Relaxed structures from a DFT study of NH2N adsorbed on Ir(111)

They can include metastable forms and reference structures, such as a clean host or a free molecule. Learned potentials proposed many of the starting structures, and made any amorphous part.

A slab (H2Ir96N2), relaxed in rev-vdW-DF2 with the first 64 atoms held:
100
Lattice="10.9144 0 0 -5.4572 9.4522 0 0 0 27.5" pbc="T T F"
Ir 1.364 0.788 6
Ir 4.093 0.788 6
Ir 6.822 0.788 6
Ir 9.55 0.788 6
Ir 0 3.151 6
Ir 2.729 3.151 6
Ir 5.457 3.151 6
Ir 8.186 3.151 6
Ir -1.364 5.514 6
Ir 1.364 5.514 6
Ir 4.093 5.514 6
Ir 6.822 5.514 6
Ir -2.729 7.877 6
Ir 0 7.877 6
Ir 2.729 7.877 6
Ir 5.457 7.877 6
Ir 0 0 8.228
Ir 2.729 0 8.228
Ir 5.457 0 8.228
Ir 8.186 0 8.228
Ir -1.364 2.363 8.228
Ir 1.364 2.363 8.228
Ir 4.093 2.363 8.228
Ir 6.822 2.363 8.228
Ir -2.729 4.726 8.228
Ir 0 4.726 8.228
Ir 2.729 4.726 8.228
Ir 5.457 4.726 8.228
Ir -4.093 7.089 8.228
Ir -1.364 7.089 8.228
Ir 1.364 7.089 8.228
Ir 4.093 7.089 8.228
Ir 0 1.575 10.456
Ir 2.729 1.575 10.456
Ir 5.457 1.575 10.456
Ir 8.186 1.575 10.456
Ir -1.364 3.938 10.456
Ir 1.364 3.938 10.456
Ir 4.093 3.938 10.456
Ir 6.822 3.938 10.456
Ir -2.729 6.301 10.456
Ir 0 6.301 10.456
Ir 2.729 6.301 10.456
Ir 5.457 6.301 10.456
Ir -4.093 8.665 10.456
Ir -1.364 8.665 10.456
Ir 1.364 8.665 10.456
Ir 4.093 8.665 10.456
Ir 1.364 0.788 12.684
Ir 4.093 0.788 12.684
Ir 6.822 0.788 12.684
Ir 9.55 0.788 12.684
Ir 0 3.151 12.684
Ir 2.729 3.151 12.684
Ir 5.457 3.151 12.684
Ir 8.186 3.151 12.684
Ir -1.364 5.514 12.684
Ir 1.364 5.514 12.684
Ir 4.093 5.514 12.684
Ir 6.822 5.514 12.684
Ir -2.729 7.877 12.684
Ir 0 7.877 12.684
Ir 2.729 7.877 12.684
Ir 5.457 7.877 12.684
Ir 5.473 0.008 14.912
Ir 8.188 0.007 14.903
Ir 1.367 2.36 14.906
Ir 4.107 2.364 14.904
Ir 6.823 2.361 14.877
Ir 9.544 2.354 14.907
Ir -0.003 4.721 14.894
Ir 2.734 4.724 14.895
Ir 5.463 4.714 14.905
Ir 8.183 4.71 14.917
Ir -4.088 7.083 14.896
Ir -1.363 7.088 14.901
Ir 1.368 7.091 14.893
Ir 4.098 7.089 14.907
Ir -5.451 9.448 14.894
Ir -2.72 9.451 14.895
Ir 0.019 1.562 17.086
Ir 2.742 1.561 17.083
Ir -1.311 3.949 17.078
Ir 1.375 3.934 17.082
Ir 4.061 3.958 17.079
Ir -2.719 6.299 17.083
Ir 0.011 6.296 17.081
Ir 2.737 6.295 17.083
Ir 5.477 6.298 17.083
Ir 1.382 8.612 17.079
Ir -4.077 8.656 17.081
Ir -1.355 8.659 17.084
Ir 4.111 8.657 17.087
Ir 5.425 1.548 17.169
Ir 8.248 1.539 17.169
Ir 6.829 3.978 17.169
N 6.869 2.362 18.381
N 6.906 2.379 19.752
H 7.015 1.432 20.13
H 6.091 2.869 20.136

A slab (H2Ir96N2), relaxed in rev-vdW-DF2 with the first 64 atoms held:
100
Lattice="10.9144 0 0 -5.4572 9.4522 0 0 0 27.5" pbc="T T F"
Ir 1.364 0.788 6
Ir 4.093 0.788 6
Ir 6.822 0.788 6
Ir 9.55 0.788 6
Ir 0 3.151 6
Ir 2.729 3.151 6
Ir 5.457 3.151 6
Ir 8.186 3.151 6
Ir -1.364 5.514 6
Ir 1.364 5.514 6
Ir 4.093 5.514 6
Ir 6.822 5.514 6
Ir -2.729 7.877 6
Ir 0 7.877 6
Ir 2.729 7.877 6
Ir 5.457 7.877 6
Ir 0 0 8.228
Ir 2.729 0 8.228
Ir 5.457 0 8.228
Ir 8.186 0 8.228
Ir -1.364 2.363 8.228
Ir 1.364 2.363 8.228
Ir 4.093 2.363 8.228
Ir 6.822 2.363 8.228
Ir -2.729 4.726 8.228
Ir 0 4.726 8.228
Ir 2.729 4.726 8.228
Ir 5.457 4.726 8.228
Ir -4.093 7.089 8.228
Ir -1.364 7.089 8.228
Ir 1.364 7.089 8.228
Ir 4.093 7.089 8.228
Ir 0 1.575 10.456
Ir 2.729 1.575 10.456
Ir 5.457 1.575 10.456
Ir 8.186 1.575 10.456
Ir -1.364 3.938 10.456
Ir 1.364 3.938 10.456
Ir 4.093 3.938 10.456
Ir 6.822 3.938 10.456
Ir -2.729 6.301 10.456
Ir 0 6.301 10.456
Ir 2.729 6.301 10.456
Ir 5.457 6.301 10.456
Ir -4.093 8.665 10.456
Ir -1.364 8.665 10.456
Ir 1.364 8.665 10.456
Ir 4.093 8.665 10.456
Ir 1.364 0.788 12.684
Ir 4.093 0.788 12.684
Ir 6.822 0.788 12.684
Ir 9.55 0.788 12.684
Ir 0 3.151 12.684
Ir 2.729 3.151 12.684
Ir 5.457 3.151 12.684
Ir 8.186 3.151 12.684
Ir -1.364 5.514 12.684
Ir 1.364 5.514 12.684
Ir 4.093 5.514 12.684
Ir 6.822 5.514 12.684
Ir -2.729 7.877 12.684
Ir 0 7.877 12.684
Ir 2.729 7.877 12.684
Ir 5.457 7.877 12.684
Ir 0.004 -0.001 14.895
Ir 2.735 0.001 14.898
Ir 5.461 0.016 14.927
Ir 8.186 0 14.9
Ir -1.364 2.363 14.898
Ir 1.371 2.364 14.899
Ir 4.101 2.369 14.914
Ir 6.824 2.368 14.913
Ir 0.001 4.721 14.908
Ir 2.74 4.719 14.907
Ir 5.46 4.719 14.898
Ir 8.178 4.713 14.909
Ir -4.087 7.083 14.9
Ir -1.358 7.086 14.891
Ir 1.363 7.086 14.894
Ir 4.095 7.083 14.898
Ir 5.473 1.494 17.131
Ir 0.012 1.574 17.082
Ir 2.705 1.555 17.079
Ir 8.231 1.552 17.08
Ir -1.364 3.931 17.081
Ir 1.389 3.926 17.081
Ir -2.717 6.296 17.078
Ir 0.009 6.29 17.078
Ir 2.738 6.296 17.078
Ir 5.465 6.358 17.072
Ir -1.364 8.635 17.08
Ir 1.387 8.629 17.079
Ir -4.074 8.662 17.083
Ir 4.102 8.664 17.08
Ir 4.11 3.958 17.198
Ir 6.828 3.955 17.192
N 5.468 3.692 18.69
N 5.472 2.288 19.088
H 4.625 2.076 19.632
H 6.32 2.082 19.632

A slab (H2Ir96N2), relaxed in rev-vdW-DF2 with the first 64 atoms held:
100
Lattice="10.9144 0 0 -5.4572 9.4522 0 0 0 27.5" pbc="T T F"
Ir 1.364 0.788 6
Ir 4.093 0.788 6
Ir 6.822 0.788 6
Ir 9.55 0.788 6
Ir 0 3.151 6
Ir 2.729 3.151 6
Ir 5.457 3.151 6
Ir 8.186 3.151 6
Ir -1.364 5.514 6
Ir 1.364 5.514 6
Ir 4.093 5.514 6
Ir 6.822 5.514 6
Ir -2.729 7.877 6
Ir 0 7.877 6
Ir 2.729 7.877 6
Ir 5.457 7.877 6
Ir 0 0 8.228
Ir 2.729 0 8.228
Ir 5.457 0 8.228
Ir 8.186 0 8.228
Ir -1.364 2.363 8.228
Ir 1.364 2.363 8.228
Ir 4.093 2.363 8.228
Ir 6.822 2.363 8.228
Ir -2.729 4.726 8.228
Ir 0 4.726 8.228
Ir 2.729 4.726 8.228
Ir 5.457 4.726 8.228
Ir -4.093 7.089 8.228
Ir -1.364 7.089 8.228
Ir 1.364 7.089 8.228
Ir 4.093 7.089 8.228
Ir 0 1.575 10.456
Ir 2.729 1.575 10.456
Ir 5.457 1.575 10.456
Ir 8.186 1.575 10.456
Ir -1.364 3.938 10.456
Ir 1.364 3.938 10.456
Ir 4.093 3.938 10.456
Ir 6.822 3.938 10.456
Ir -2.729 6.301 10.456
Ir 0 6.301 10.456
Ir 2.729 6.301 10.456
Ir 5.457 6.301 10.456
Ir -4.093 8.665 10.456
Ir -1.364 8.665 10.456
Ir 1.364 8.665 10.456
Ir 4.093 8.665 10.456
Ir 1.364 0.788 12.684
Ir 4.093 0.788 12.684
Ir 6.822 0.788 12.684
Ir 9.55 0.788 12.684
Ir 0 3.151 12.684
Ir 2.729 3.151 12.684
Ir 5.457 3.151 12.684
Ir 8.186 3.151 12.684
Ir -1.364 5.514 12.684
Ir 1.364 5.514 12.684
Ir 4.093 5.514 12.684
Ir 6.822 5.514 12.684
Ir -2.729 7.877 12.684
Ir 0 7.877 12.684
Ir 2.729 7.877 12.684
Ir 5.457 7.877 12.684
Ir -1.359 2.369 14.9
Ir 1.363 2.36 14.901
Ir 4.096 2.361 14.893
Ir 6.831 2.363 14.902
Ir -2.717 4.726 14.901
Ir 0 4.724 14.9
Ir 2.731 4.726 14.901
Ir 5.464 4.726 14.9
Ir -4.082 7.082 14.91
Ir -1.361 7.078 14.899
Ir 1.356 7.078 14.912
Ir 4.095 7.089 14.902
Ir -2.726 9.444 14.901
Ir 0.004 9.443 14.904
Ir 2.732 9.448 14.898
Ir 5.458 9.448 14.901
Ir 0.005 1.573 17.08
Ir 2.74 1.565 17.081
Ir 5.476 1.565 17.084
Ir 8.204 1.577 17.08
Ir 1.423 3.902 17.089
Ir 4.107 3.933 17.083
Ir 6.788 3.91 17.084
Ir 2.736 6.298 17.081
Ir 5.471 6.297 17.081
Ir -4.083 8.656 17.08
Ir -1.359 8.704 17.082
Ir 1.373 8.653 17.079
Ir 4.099 8.662 17.082
Ir -1.346 3.898 17.175
Ir -2.762 6.313 17.184
Ir 0.054 6.303 17.177
N -1.359 5.55 18.414
N -1.362 5.591 19.785
H -2.224 5.186 20.164
H -0.519 5.154 20.171
